Relaxed structures from a DFT study of SiCl4 adsorbed on Si-terminated tetragonal WSi2(112)

They can include metastable forms and reference structures, such as a clean host or a free molecule. Learned potentials proposed many of the starting structures, and made any amorphous part.

A slab (Cl4Si61W24), relaxed in rev-vdW-DF2 with the first 48 atoms held:
89
Lattice="12.8777 0 0 -3.2607 9.6582 0 0 0 27.5" pbc="T T F"
Si 3.079 3.092 6
Si 9.518 3.092 6
Si -0.154 6.311 6
Si 6.285 6.311 6
Si 3.051 9.531 6
Si 9.49 9.531 6
Si 5.51 2.3 6.67
Si 11.949 2.3 6.67
Si 2.276 5.519 6.67
Si 8.715 5.519 6.67
Si -0.957 8.739 6.67
Si 5.482 8.739 6.67
W 1.479 1.485 7.322
W 7.918 1.485 7.322
W 4.685 4.705 7.322
W 11.124 4.705 7.322
W 1.451 7.924 7.322
W 7.89 7.924 7.322
Si 3.887 0.671 7.973
Si 10.326 0.671 7.973
Si 0.654 3.89 7.973
Si 7.093 3.89 7.973
Si 3.86 7.109 7.973
Si 10.299 7.109 7.973
Si 3.085 3.098 8.643
Si 9.524 3.098 8.643
Si -0.148 6.317 8.643
Si 6.29 6.317 8.643
Si 3.057 9.537 8.643
Si 9.496 9.537 8.643
W 5.493 2.283 9.294
W 11.932 2.283 9.294
W 2.26 5.503 9.294
W 8.699 5.503 9.294
W -0.973 8.722 9.294
W 5.465 8.722 9.294
Si 1.462 1.468 9.946
Si 7.901 1.468 9.946
Si 4.668 4.688 9.946
Si 11.107 4.688 9.946
Si 1.435 7.907 9.946
Si 7.874 7.907 9.946
Si 3.893 0.676 10.616
Si 10.332 0.676 10.616
Si 0.66 3.896 10.616
Si 7.099 3.896 10.616
Si 3.866 7.115 10.616
Si 10.304 7.115 10.616
W 3.076 3.09 11.273
W 9.516 3.089 11.27
W -0.156 6.309 11.27
W 6.282 6.31 11.27
W 3.051 9.527 11.274
W 9.488 9.528 11.27
Si 5.503 2.301 11.868
Si 11.943 2.299 11.883
Si 2.271 5.518 11.883
Si 8.712 5.519 11.881
Si -0.963 8.737 11.882
Si 5.478 8.737 11.884
Si 1.464 1.456 12.763
Si 7.908 1.455 12.76
Si 4.67 4.677 12.765
Si 11.109 4.675 12.766
Si 1.437 7.894 12.761
Si 7.876 7.896 12.764
W 3.916 0.702 13.172
W 10.356 0.704 13.179
W 0.684 3.923 13.179
W 7.124 3.925 13.168
W 3.891 7.142 13.18
W 10.328 7.142 13.178
Si 3.087 3.05 13.892
Si 9.525 3.057 13.885
Si -0.145 6.273 13.886
Si 6.296 6.273 13.884
Si 3.056 9.487 13.893
Si 9.5 9.492 13.886
Si 5.708 2.217 14.35
Si -0.738 2.221 14.391
Si 2.472 5.436 14.392
Si 8.896 5.445 14.391
Si -0.76 8.658 14.389
Si 5.672 8.662 14.395
Cl 8.121 2.564 17.411
Cl 5.725 4.9 17.377
Cl 4.924 1.689 17.711
Si 6.311 3.117 18.169
Cl 6.452 3.289 20.191

A slab (Cl4Si61W24), relaxed in rev-vdW-DF2 with the first 48 atoms held:
89
Lattice="12.8777 0 0 -3.2607 9.6582 0 0 0 27.5" pbc="T T F"
Si 3.079 3.092 6
Si 9.518 3.092 6
Si -0.154 6.311 6
Si 6.285 6.311 6
Si 3.051 9.531 6
Si 9.49 9.531 6
Si 5.51 2.3 6.67
Si 11.949 2.3 6.67
Si 2.276 5.519 6.67
Si 8.715 5.519 6.67
Si -0.957 8.739 6.67
Si 5.482 8.739 6.67
W 1.479 1.485 7.322
W 7.918 1.485 7.322
W 4.685 4.705 7.322
W 11.124 4.705 7.322
W 1.451 7.924 7.322
W 7.89 7.924 7.322
Si 3.887 0.671 7.973
Si 10.326 0.671 7.973
Si 0.654 3.89 7.973
Si 7.093 3.89 7.973
Si 3.86 7.109 7.973
Si 10.299 7.109 7.973
Si 3.085 3.098 8.643
Si 9.524 3.098 8.643
Si -0.148 6.317 8.643
Si 6.29 6.317 8.643
Si 3.057 9.537 8.643
Si 9.496 9.537 8.643
W 5.493 2.283 9.294
W 11.932 2.283 9.294
W 2.26 5.503 9.294
W 8.699 5.503 9.294
W -0.973 8.722 9.294
W 5.465 8.722 9.294
Si 1.462 1.468 9.946
Si 7.901 1.468 9.946
Si 4.668 4.688 9.946
Si 11.107 4.688 9.946
Si 1.435 7.907 9.946
Si 7.874 7.907 9.946
Si 3.893 0.676 10.616
Si 10.332 0.676 10.616
Si 0.66 3.896 10.616
Si 7.099 3.896 10.616
Si 3.866 7.115 10.616
Si 10.304 7.115 10.616
W 3.078 3.089 11.271
W 9.516 3.09 11.271
W -0.156 6.309 11.268
W 6.282 6.309 11.271
W 3.05 9.528 11.271
W 9.488 9.528 11.27
Si 5.505 2.297 11.883
Si 11.943 2.3 11.882
Si 2.269 5.521 11.874
Si 8.711 5.518 11.882
Si -0.961 8.737 11.882
Si 5.478 8.739 11.881
Si 1.463 1.455 12.761
Si 7.904 1.457 12.765
Si 4.674 4.674 12.756
Si 11.108 4.677 12.77
Si 1.436 7.894 12.768
Si 7.875 7.895 12.763
W 3.917 0.702 13.179
W 10.356 0.704 13.178
W 0.685 3.923 13.172
W 7.122 3.923 13.178
W 3.891 7.143 13.176
W 10.327 7.144 13.175
Si 3.085 3.045 13.887
Si 9.527 3.058 13.888
Si -0.145 6.272 13.881
Si 6.292 6.274 13.886
Si 3.06 9.491 13.888
Si 9.498 9.493 13.886
Si -0.736 2.224 14.388
Si 5.705 2.218 14.391
Si 2.49 5.423 14.367
Si 8.89 5.455 14.391
Si -0.772 8.659 14.389
Si 5.673 8.662 14.389
Cl -1.416 5.132 17.198
Cl 1.206 7.152 17.501
Cl 1.623 3.854 17.686
Si 0.374 5.401 18.135
Cl 0.087 5.476 20.147

A slab (Cl4Si61W24), relaxed in rev-vdW-DF2 with the first 48 atoms held:
89
Lattice="12.8777 0 0 -3.2607 9.6582 0 0 0 27.5" pbc="T T F"
Si 3.079 3.092 6
Si 9.518 3.092 6
Si -0.154 6.311 6
Si 6.285 6.311 6
Si 3.051 9.531 6
Si 9.49 9.531 6
Si 5.51 2.3 6.67
Si 11.949 2.3 6.67
Si 2.276 5.519 6.67
Si 8.715 5.519 6.67
Si -0.957 8.739 6.67
Si 5.482 8.739 6.67
W 1.479 1.485 7.322
W 7.918 1.485 7.322
W 4.685 4.705 7.322
W 11.124 4.705 7.322
W 1.451 7.924 7.322
W 7.89 7.924 7.322
Si 3.887 0.671 7.973
Si 10.326 0.671 7.973
Si 0.654 3.89 7.973
Si 7.093 3.89 7.973
Si 3.86 7.109 7.973
Si 10.299 7.109 7.973
Si 3.085 3.098 8.643
Si 9.524 3.098 8.643
Si -0.148 6.317 8.643
Si 6.29 6.317 8.643
Si 3.057 9.537 8.643
Si 9.496 9.537 8.643
W 5.493 2.283 9.294
W 11.932 2.283 9.294
W 2.26 5.503 9.294
W 8.699 5.503 9.294
W -0.973 8.722 9.294
W 5.465 8.722 9.294
Si 1.462 1.468 9.946
Si 7.901 1.468 9.946
Si 4.668 4.688 9.946
Si 11.107 4.688 9.946
Si 1.435 7.907 9.946
Si 7.874 7.907 9.946
Si 3.893 0.676 10.616
Si 10.332 0.676 10.616
Si 0.66 3.896 10.616
Si 7.099 3.896 10.616
Si 3.866 7.115 10.616
Si 10.304 7.115 10.616
W 3.077 3.09 11.271
W 9.517 3.089 11.271
W -0.157 6.309 11.27
W 6.282 6.31 11.267
W 3.049 9.529 11.269
W 9.489 9.529 11.271
Si 5.504 2.3 11.882
Si 11.944 2.297 11.883
Si 2.273 5.517 11.882
Si 8.708 5.521 11.875
Si -0.961 8.739 11.881
Si 5.478 8.737 11.882
Si 1.465 1.457 12.765
Si 7.902 1.455 12.762
Si 4.67 4.677 12.77
Si 11.112 4.674 12.757
Si 1.436 7.896 12.762
Si 7.875 7.894 12.769
W 3.917 0.704 13.178
W 10.356 0.702 13.179
W 0.684 3.923 13.178
W 7.124 3.922 13.172
W 3.888 7.144 13.174
W 10.33 7.143 13.176
Si 9.524 3.047 13.886
Si 3.088 3.059 13.888
Si -0.147 6.275 13.886
Si 6.293 6.274 13.88
Si 3.059 9.494 13.886
Si 9.499 9.492 13.888
Si -0.737 2.221 14.392
Si 5.698 2.228 14.389
Si 8.924 5.427 14.368
Si 2.446 5.459 14.392
Si -0.769 8.664 14.389
Si 5.661 8.664 14.389
Cl 5.045 5.187 17.189
Cl 7.674 7.198 17.506
Cl 8.075 3.899 17.7
Si 6.829 5.452 18.138
Cl 6.528 5.533 20.148

A slab (Cl4Si61W24), relaxed in rev-vdW-DF2 with the first 48 atoms held:
89
Lattice="12.8777 0 0 -3.2607 9.6582 0 0 0 27.5" pbc="T T F"
Si 3.079 3.092 6
Si 9.518 3.092 6
Si -0.154 6.311 6
Si 6.285 6.311 6
Si 3.051 9.531 6
Si 9.49 9.531 6
Si 5.51 2.3 6.67
Si 11.949 2.3 6.67
Si 2.276 5.519 6.67
Si 8.715 5.519 6.67
Si -0.957 8.739 6.67
Si 5.482 8.739 6.67
W 1.479 1.485 7.322
W 7.918 1.485 7.322
W 4.685 4.705 7.322
W 11.124 4.705 7.322
W 1.451 7.924 7.322
W 7.89 7.924 7.322
Si 3.887 0.671 7.973
Si 10.326 0.671 7.973
Si 0.654 3.89 7.973
Si 7.093 3.89 7.973
Si 3.86 7.109 7.973
Si 10.299 7.109 7.973
Si 3.085 3.098 8.643
Si 9.524 3.098 8.643
Si -0.148 6.317 8.643
Si 6.29 6.317 8.643
Si 3.057 9.537 8.643
Si 9.496 9.537 8.643
W 5.493 2.283 9.294
W 11.932 2.283 9.294
W 2.26 5.503 9.294
W 8.699 5.503 9.294
W -0.973 8.722 9.294
W 5.465 8.722 9.294
Si 1.462 1.468 9.946
Si 7.901 1.468 9.946
Si 4.668 4.688 9.946
Si 11.107 4.688 9.946
Si 1.435 7.907 9.946
Si 7.874 7.907 9.946
Si 3.893 0.676 10.616
Si 10.332 0.676 10.616
Si 0.66 3.896 10.616
Si 7.099 3.896 10.616
Si 3.866 7.115 10.616
Si 10.304 7.115 10.616
W 3.077 3.09 11.271
W 9.516 3.09 11.268
W -0.156 6.309 11.271
W 6.282 6.309 11.27
W 3.049 9.529 11.271
W 9.49 9.528 11.271
Si 5.505 2.298 11.882
Si 11.941 2.301 11.874
Si 2.272 5.519 11.881
Si 8.711 5.518 11.881
Si -0.961 8.736 11.883
Si 5.477 8.738 11.882
Si 1.468 1.454 12.757
Si 7.903 1.457 12.769
Si 4.67 4.676 12.763
Si 11.108 4.675 12.768
Si 1.438 7.895 12.765
Si 7.874 7.894 12.761
W 3.917 0.704 13.178
W 10.357 0.703 13.172
W 0.686 3.924 13.176
W 7.122 3.924 13.175
W 3.89 7.143 13.178
W 10.329 7.141 13.179
Si 3.087 3.055 13.886
Si 9.527 3.053 13.88
Si -0.146 6.272 13.888
Si 6.292 6.274 13.886
Si 3.061 9.496 13.888
Si 9.497 9.484 13.887
Si -0.717 2.205 14.366
Si 5.686 2.235 14.392
Si 2.467 5.442 14.389
Si 8.899 5.441 14.388
Si -0.762 8.657 14.391
Si 5.674 8.664 14.39
Cl 8.297 2.019 17.207
Cl 10.905 4.066 17.464
Cl 11.346 0.775 17.712
Si 10.086 2.322 18.134
Cl 9.804 2.435 20.146
